Relaxed structures from a DFT study of TaH2Cp adsorbed on Si-terminated TaSi2(10-12)

They can include metastable forms and reference structures, such as a clean host or a free molecule. Learned potentials proposed many of the starting structures, and made any amorphous part.

A slab (C5H7Si60Ta28), relaxed in rev-vdW-DF2 with the first 45 atoms held:
100
Lattice="14.3049 0 0 -4.6427 10.6756 0 0 0 25" pbc="T T F"
Si 10.787 1.638 6
Si 6.519 2.264 6.038
Si -0.298 5.197 6
Si 9.74 5.822 6.038
Si 2.923 8.755 6
Si -1.344 9.381 6.038
Si 13.721 0.529 6.488
Si 2.636 4.087 6.488
Si 5.857 7.646 6.488
Ta 8.317 0.564 6.88
Si 4.068 1.101 6.86
Ta 11.538 4.123 6.88
Si 7.289 4.66 6.86
Ta 0.454 7.681 6.88
Si 10.509 8.218 6.86
Ta 0.257 3.004 7.31
Ta 3.478 6.563 7.31
Ta 6.698 10.121 7.31
Ta 1.67 0.107 7.74
Ta 4.891 3.665 7.74
Ta 8.112 7.224 7.74
Si 9.069 3.049 7.759
Si -2.015 6.607 7.759
Si 1.205 10.166 7.759
Si 12.182 1.921 8.132
Si 1.098 5.48 8.132
Si 4.319 9.038 8.132
Si 6.761 2.045 8.581
Si 2.493 2.671 8.62
Si 9.981 5.604 8.581
Si 5.714 6.229 8.62
Si -1.103 9.162 8.581
Si 8.935 9.788 8.62
Si 9.695 0.936 9.069
Si -1.389 4.494 9.069
Si 1.831 8.053 9.069
Si 0.042 1.508 9.442
Si 3.263 5.067 9.442
Si 6.483 8.625 9.442
Ta 4.291 0.971 9.461
Ta 7.512 4.53 9.461
Ta 10.733 8.088 9.461
Ta 10.536 3.411 9.891
Ta -0.548 6.97 9.891
Ta 2.672 10.528 9.891
Ta 11.942 0.508 10.316
Si 5.044 3.451 10.306
Ta 0.867 4.067 10.299
Si 8.249 6.995 10.294
Ta 4.073 7.629 10.291
Si -2.798 10.579 10.352
Si 8.176 2.327 10.684
Si 11.405 5.875 10.696
Si 0.322 9.439 10.704
Si 9.2 9.573 11.064
Si 12.786 3.058 11.181
Si 1.696 6.62 11.15
Si 4.916 10.168 11.153
Si 2.687 2.46 11.28
Si 5.914 6.033 11.27
Si 5.681 1.368 11.683
Si 8.858 4.917 11.709
Si -2.222 8.498 11.704
Ta 0.252 1.366 12.035
Ta 3.506 4.975 12.04
Ta 6.773 8.53 12.055
Si 10.33 1.947 12.154
Si -0.687 5.495 12.211
Si 2.525 9.027 12.195
Ta 3.409 0.258 12.396
Ta 6.545 3.797 12.368
Ta 9.734 7.322 12.365
Ta 7.928 0.915 12.82
Ta 11.122 4.422 12.798
Si 1.106 3.826 12.939
Si 4.378 7.433 12.929
Ta 0.032 8.087 12.885
Si 12.095 0.341 12.991
Si 4.197 2.674 13.218
Si 7.367 6.191 13.264
Si 9.373 9.671 13.386
Si 12.741 2.637 13.611
Si 8.863 3.322 13.629
Si 1.72 6.289 13.561
Si 5.014 9.871 13.575
Si 1.089 10.486 13.626
Si -2.372 6.656 13.674
H 2.558 0.107 14.086
Ta -2.679 9.034 14.422
H -0.785 8.75 14.466
H 9.527 7.704 16.274
C -3.942 9.788 16.338
H 9.477 10.412 16.254
C 10.387 8.361 16.372
H 2.355 0.619 16.489
C -2.606 10.255 16.486
C -2.565 7.947 16.558
C -1.756 9.121 16.628
H -2.22 6.924 16.675
H -0.679 9.147 16.77

A slab (C5H7Si60Ta28), relaxed in rev-vdW-DF2 with the first 45 atoms held:
100
Lattice="14.3049 0 0 -4.6427 10.6756 0 0 0 25" pbc="T T F"
Si 10.787 1.638 6
Si 6.519 2.264 6.038
Si -0.298 5.197 6
Si 9.74 5.822 6.038
Si 2.923 8.755 6
Si -1.344 9.381 6.038
Si 13.721 0.529 6.488
Si 2.636 4.087 6.488
Si 5.857 7.646 6.488
Ta 8.317 0.564 6.88
Si 4.068 1.101 6.86
Ta 11.538 4.123 6.88
Si 7.289 4.66 6.86
Ta 0.454 7.681 6.88
Si 10.509 8.218 6.86
Ta 0.257 3.004 7.31
Ta 3.478 6.563 7.31
Ta 6.698 10.121 7.31
Ta 1.67 0.107 7.74
Ta 4.891 3.665 7.74
Ta 8.112 7.224 7.74
Si 9.069 3.049 7.759
Si -2.015 6.607 7.759
Si 1.205 10.166 7.759
Si 12.182 1.921 8.132
Si 1.098 5.48 8.132
Si 4.319 9.038 8.132
Si 6.761 2.045 8.581
Si 2.493 2.671 8.62
Si 9.981 5.604 8.581
Si 5.714 6.229 8.62
Si -1.103 9.162 8.581
Si 8.935 9.788 8.62
Si 9.695 0.936 9.069
Si -1.389 4.494 9.069
Si 1.831 8.053 9.069
Si 0.042 1.508 9.442
Si 3.263 5.067 9.442
Si 6.483 8.625 9.442
Ta 4.291 0.971 9.461
Ta 7.512 4.53 9.461
Ta 10.733 8.088 9.461
Ta 10.536 3.411 9.891
Ta -0.548 6.97 9.891
Ta 2.672 10.528 9.891
Ta 11.945 0.512 10.319
Si 5.042 3.443 10.312
Ta 0.864 4.066 10.299
Si 8.243 6.992 10.292
Ta 4.072 7.628 10.292
Si -2.799 10.575 10.337
Si 8.17 2.325 10.684
Si 11.41 5.871 10.692
Si 0.324 9.426 10.7
Si 9.213 9.577 11.064
Si 2.712 2.473 11.238
Si 12.785 3.055 11.184
Si 1.686 6.633 11.178
Si 4.917 10.171 11.151
Si 5.912 6.026 11.265
Si 5.66 1.354 11.711
Si 8.865 4.904 11.712
Si -2.228 8.486 11.688
Ta 3.501 4.97 12.037
Ta 0.268 1.327 12.068
Ta 6.776 8.527 12.061
Si 10.309 1.984 12.158
Si -0.693 5.497 12.221
Si 2.54 9.011 12.178
Ta 3.368 0.251 12.419
Ta 6.544 3.787 12.376
Ta 9.736 7.303 12.352
Ta 7.919 0.915 12.821
Ta 11.137 4.466 12.826
Si 1.095 3.828 12.929
Si 4.396 7.419 12.934
Ta 0.035 8.044 12.853
Si 12.03 0.402 12.99
Si 4.18 2.692 13.221
Si 7.357 6.174 13.261
H 1.623 0.471 13.388
Si 9.1 9.539 13.421
Si 12.814 2.709 13.621
Si 1.659 6.218 13.589
Si 5.008 9.879 13.574
Si 1.102 10.401 13.621
Si 8.868 3.338 13.651
Si -2.322 6.838 13.655
H -1.319 10.346 14.211
Ta -2.852 9.321 14.295
H 0.901 0.937 16.152
H 9.031 9.386 16.315
C 10.117 9.414 16.301
C -3.379 10.593 16.253
H 3.482 0.187 16.39
C -3.32 8.29 16.413
C -2.019 10.196 16.378
H 10.676 7.251 16.479
H -1.079 8.168 16.549
C -1.975 8.776 16.454

A slab (C5H7Si60Ta28), relaxed in rev-vdW-DF2 with the first 45 atoms held:
100
Lattice="14.3049 0 0 -4.6427 10.6756 0 0 0 25" pbc="T T F"
Si 10.787 1.638 6
Si 6.519 2.264 6.038
Si -0.298 5.197 6
Si 9.74 5.822 6.038
Si 2.923 8.755 6
Si -1.344 9.381 6.038
Si 13.721 0.529 6.488
Si 2.636 4.087 6.488
Si 5.857 7.646 6.488
Ta 8.317 0.564 6.88
Si 4.068 1.101 6.86
Ta 11.538 4.123 6.88
Si 7.289 4.66 6.86
Ta 0.454 7.681 6.88
Si 10.509 8.218 6.86
Ta 0.257 3.004 7.31
Ta 3.478 6.563 7.31
Ta 6.698 10.121 7.31
Ta 1.67 0.107 7.74
Ta 4.891 3.665 7.74
Ta 8.112 7.224 7.74
Si 9.069 3.049 7.759
Si -2.015 6.607 7.759
Si 1.205 10.166 7.759
Si 12.182 1.921 8.132
Si 1.098 5.48 8.132
Si 4.319 9.038 8.132
Si 6.761 2.045 8.581
Si 2.493 2.671 8.62
Si 9.981 5.604 8.581
Si 5.714 6.229 8.62
Si -1.103 9.162 8.581
Si 8.935 9.788 8.62
Si 9.695 0.936 9.069
Si -1.389 4.494 9.069
Si 1.831 8.053 9.069
Si 0.042 1.508 9.442
Si 3.263 5.067 9.442
Si 6.483 8.625 9.442
Ta 4.291 0.971 9.461
Ta 7.512 4.53 9.461
Ta 10.733 8.088 9.461
Ta 10.536 3.411 9.891
Ta -0.548 6.97 9.891
Ta 2.672 10.528 9.891
Ta 11.942 0.508 10.316
Si 5.044 3.451 10.306
Ta 0.866 4.067 10.299
Si 8.249 6.996 10.294
Ta 4.073 7.629 10.291
Si -2.797 10.579 10.351
Si 8.176 2.327 10.684
Si 11.405 5.875 10.696
Si 0.322 9.439 10.704
Si 9.2 9.573 11.064
Si 12.786 3.058 11.181
Si 1.696 6.62 11.151
Si 4.916 10.168 11.153
Si 2.687 2.46 11.28
Si 5.913 6.033 11.271
Si 5.681 1.368 11.683
Si 8.858 4.918 11.709
Si -2.222 8.499 11.705
Ta 0.253 1.366 12.036
Ta 3.506 4.975 12.04
Ta 6.772 8.53 12.055
Si 10.33 1.948 12.154
Si -0.689 5.496 12.211
Si 2.525 9.027 12.195
Ta 3.41 0.258 12.395
Ta 6.546 3.797 12.368
Ta 9.734 7.323 12.364
Ta 7.928 0.915 12.821
Ta 11.122 4.424 12.798
Si 1.105 3.828 12.938
Si 4.378 7.433 12.93
Ta 0.031 8.087 12.885
Si 12.093 0.341 12.991
Si 4.198 2.674 13.218
Si 7.367 6.191 13.264
Si 9.371 9.671 13.386
Si 12.741 2.638 13.611
Si 8.863 3.322 13.629
Si 1.72 6.288 13.562
Si 5.015 9.872 13.575
Si 1.089 10.485 13.626
Si -2.376 6.66 13.676
H 2.567 0.111 14.086
Ta -2.679 9.043 14.422
H -0.787 8.739 14.468
H 9.661 10.659 16.24
H 9.381 7.962 16.264
C -3.842 9.932 16.335
C 10.314 8.51 16.361
H 2.624 0.549 16.506
C -2.461 10.232 16.497
C -2.7 7.936 16.553
C -1.756 9.003 16.636
H -2.483 6.878 16.67
H -0.685 8.897 16.785

A slab (C5H7Si60Ta28), relaxed in rev-vdW-DF2 with the first 45 atoms held:
100
Lattice="14.3049 0 0 -4.6427 10.6756 0 0 0 25" pbc="T T F"
Si 10.787 1.638 6
Si 6.519 2.264 6.038
Si -0.298 5.197 6
Si 9.74 5.822 6.038
Si 2.923 8.755 6
Si -1.344 9.381 6.038
Si 13.721 0.529 6.488
Si 2.636 4.087 6.488
Si 5.857 7.646 6.488
Ta 8.317 0.564 6.88
Si 4.068 1.101 6.86
Ta 11.538 4.123 6.88
Si 7.289 4.66 6.86
Ta 0.454 7.681 6.88
Si 10.509 8.218 6.86
Ta 0.257 3.004 7.31
Ta 3.478 6.563 7.31
Ta 6.698 10.121 7.31
Ta 1.67 0.107 7.74
Ta 4.891 3.665 7.74
Ta 8.112 7.224 7.74
Si 9.069 3.049 7.759
Si -2.015 6.607 7.759
Si 1.205 10.166 7.759
Si 12.182 1.921 8.132
Si 1.098 5.48 8.132
Si 4.319 9.038 8.132
Si 6.761 2.045 8.581
Si 2.493 2.671 8.62
Si 9.981 5.604 8.581
Si 5.714 6.229 8.62
Si -1.103 9.162 8.581
Si 8.935 9.788 8.62
Si 9.695 0.936 9.069
Si -1.389 4.494 9.069
Si 1.831 8.053 9.069
Si 0.042 1.508 9.442
Si 3.263 5.067 9.442
Si 6.483 8.625 9.442
Ta 4.291 0.971 9.461
Ta 7.512 4.53 9.461
Ta 10.733 8.088 9.461
Ta 10.536 3.411 9.891
Ta -0.548 6.97 9.891
Ta 2.672 10.528 9.891
Ta 11.953 0.496 10.313
Si 5.023 3.432 10.301
Ta 0.856 4.074 10.311
Si 8.269 7.011 10.308
Si -2.817 10.55 10.306
Ta 4.088 7.67 10.417
Si 8.152 2.31 10.721
Si 11.401 5.898 10.697
Si 0.282 9.448 10.691
Si 12.787 3.059 11.129
Si 5.988 6.001 11.128
Si 2.697 2.446 11.242
Si 1.708 6.661 11.208
Si 9.16 9.567 11.24
Si 4.944 10.236 11.171
Si 5.644 1.359 11.737
Si 8.893 4.897 11.684
Si -2.234 8.48 11.721
Ta 0.293 1.378 12.006
Si 10.351 1.895 12.027
Ta 3.49 4.942 12.039
Ta 6.773 8.524 12.005
Si 2.398 9.067 12.117
Si -0.696 5.491 12.206
Ta 3.317 0.225 12.388
Ta 6.495 3.807 12.385
Ta 9.746 7.337 12.397
Ta 0.019 8.036 12.849
Ta 7.963 0.892 12.89
Si 1.096 3.843 12.944
Ta 11.136 4.442 12.851
Si 12.15 0.318 13.022
Si 4.117 2.653 13.247
Si 4.835 6.893 13.159
Si -3.753 9.783 13.245
Si 7.335 6.242 13.266
Si 4.525 9.224 13.339
Si 12.985 2.686 13.516
Si 1.622 6.192 13.601
Si -2.245 6.877 13.624
Si 0.988 10.44 13.648
Si 8.596 3.373 13.676
H 9.217 0.835 14.367
Ta 10.663 2.148 14.639
H 10.973 3.986 14.741
H 7.289 10.362 16.12
C 11.456 0.634 16.358
H 9.295 0.079 16.541
C 12.12 1.887 16.538
H 13.193 2.051 16.488
C 10.068 0.841 16.596
C 9.859 2.217 16.897
C 11.134 2.861 16.873
H 8.907 2.682 17.138
H 11.322 3.909 17.088

A slab (C5H7Si60Ta28), relaxed in rev-vdW-DF2 with the first 45 atoms held:
100
Lattice="14.3049 0 0 -4.6427 10.6756 0 0 0 25" pbc="T T F"
Si 10.787 1.638 6
Si 6.519 2.264 6.038
Si -0.298 5.197 6
Si 9.74 5.822 6.038
Si 2.923 8.755 6
Si -1.344 9.381 6.038
Si 13.721 0.529 6.488
Si 2.636 4.087 6.488
Si 5.857 7.646 6.488
Ta 8.317 0.564 6.88
Si 4.068 1.101 6.86
Ta 11.538 4.123 6.88
Si 7.289 4.66 6.86
Ta 0.454 7.681 6.88
Si 10.509 8.218 6.86
Ta 0.257 3.004 7.31
Ta 3.478 6.563 7.31
Ta 6.698 10.121 7.31
Ta 1.67 0.107 7.74
Ta 4.891 3.665 7.74
Ta 8.112 7.224 7.74
Si 9.069 3.049 7.759
Si -2.015 6.607 7.759
Si 1.205 10.166 7.759
Si 12.182 1.921 8.132
Si 1.098 5.48 8.132
Si 4.319 9.038 8.132
Si 6.761 2.045 8.581
Si 2.493 2.671 8.62
Si 9.981 5.604 8.581
Si 5.714 6.229 8.62
Si -1.103 9.162 8.581
Si 8.935 9.788 8.62
Si 9.695 0.936 9.069
Si -1.389 4.494 9.069
Si 1.831 8.053 9.069
Si 0.042 1.508 9.442
Si 3.263 5.067 9.442
Si 6.483 8.625 9.442
Ta 4.291 0.971 9.461
Ta 7.512 4.53 9.461
Ta 10.733 8.088 9.461
Ta 10.536 3.411 9.891
Ta -0.548 6.97 9.891
Ta 2.672 10.528 9.891
Ta 11.948 0.508 10.296
Si 5.031 3.437 10.32
Ta 0.855 4.067 10.287
Si 8.286 7.008 10.318
Ta 4.091 7.626 10.342
Si -2.81 10.561 10.316
Si 8.178 2.314 10.693
Si 11.397 5.883 10.696
Si 0.318 9.444 10.704
Si 12.776 3.075 11.162
Si 5.913 6 11.221
Si 1.691 6.668 11.177
Si 4.902 10.198 11.172
Si 2.705 2.47 11.275
Si 9.165 9.577 11.251
Si 5.642 1.36 11.741
Si 8.879 4.888 11.746
Si -2.213 8.484 11.719
Ta 0.288 1.404 12.026
Ta 3.471 4.948 12.021
Ta 6.745 8.568 11.981
Si 10.418 1.908 12.182
Si -0.699 5.487 12.17
Si 2.549 9.012 12.239
Ta 3.323 0.234 12.405
Ta 6.566 3.76 12.393
Ta 9.772 7.344 12.408
Ta 7.925 0.892 12.837
Ta 11.139 4.47 12.84
Ta 0.052 8.025 12.845
Si 12.21 0.265 12.939
Si 1.071 3.817 12.914
Si 4.485 7.372 13.023
Si 7.332 6.329 13.207
Si 4.121 2.697 13.326
Si -3.717 9.783 13.253
Si 12.762 2.634 13.561
Si 8.928 3.232 13.618
Si 1.625 6.117 13.562
Si -2.208 6.868 13.613
Si 4.963 9.785 13.581
Si 1.022 10.406 13.633
H 6.369 3.836 14.305
Ta 4.964 5.063 14.425
H 6.551 6.2 14.622
H 2.225 4.859 15.938
C 3.282 5.018 16.14
H 3.475 7.257 16.142
C 3.936 6.281 16.282
H 4.045 2.924 16.442
C 4.241 3.992 16.418
C 5.479 4.629 16.727
C 5.282 6.039 16.655
H 6.038 6.799 16.84
H 6.411 4.125 16.973
